Relaxed crystal structures

TaW7 (Im-3m), relaxed in r2SCAN+rVV10:
{"group": "Im-3m", "cell": {"a": 6.35}, "sites": [["Ta", "2a", 0, 0, 0], ["W", "6b", 0, 0.5, 0.5], ["W", "8c", 0.25, 0.25, 0.25]]}

Ta7W (Im-3m), relaxed in r2SCAN+rVV10:
{"group": "Im-3m", "cell": {"a": 6.545}, "sites": [["W", "2a", 0, 0, 0], ["Ta", "6b", 0, 0.5, 0.5], ["Ta", "8c", 0.25, 0.25, 0.25]]}

Ta7W (Pm-3), relaxed in r2SCAN+rVV10:
{"group": "Pm-3", "cell": {"a": 5.237}, "sites": [["W", "1a", 0, 0, 0], ["Ta", "1b", 0.5, 0.5, 0.5], ["Ta", "6f", 0.2478, 0, 0.5]]}

Ta (Pm-3n), relaxed in r2SCAN+rVV10:
{"group": "Pm-3n", "cell": {"a": 5.274}, "sites": [["Ta", "2a", 0, 0, 0], ["Ta", "6c", 0.25, 0, 0.5]]}

Ta9W (Cmmm), relaxed in r2SCAN+rVV10:
{"group": "Cmmm", "cell": {"a": 14.332, "b": 14.278, "c": 5.285}, "sites": [["W", "2a", 0, 0, 0], ["Ta", "2c", 0.5, 0, 0.5], ["W", "4g", 0.3968, 0, 0], ["Ta", "4j", 0, 0.1041, 0.5], ["Ta", "8p", 0.2979, 0.1664, 0], ["Ta", "8q", 0.3317, 0.2968, 0.5], ["Ta", "8p", 0.4035, 0.3372, 0], ["Ta", "8q", 0.1633, 0.4035, 0.5], ["Ta", "8o", 0.1798, 0, 0.2514], ["Ta", "8n", 0, 0.3185, 0.2487]]}

Ta8W (P-31m), relaxed in r2SCAN+rVV10:
{"group": "P-31m", "cell": {"a": 8.018, "c": 2.846}, "sites": [["W", "1a", 0, 0, 0], ["Ta", "2c", "1/3", "2/3", 0], ["Ta", "6k", 0.3296, 0, 0.3221]]}

Ta8W (I4/mmm), relaxed in r2SCAN+rVV10:
{"group": "I4/mmm", "cell": {"a": 9.853, "c": 3.265}, "sites": [["W", "2a", 0, 0, 0], ["Ta", "8h", 0.337, 0.337, 0], ["Ta", "8i", 0.3344, 0, 0]]}
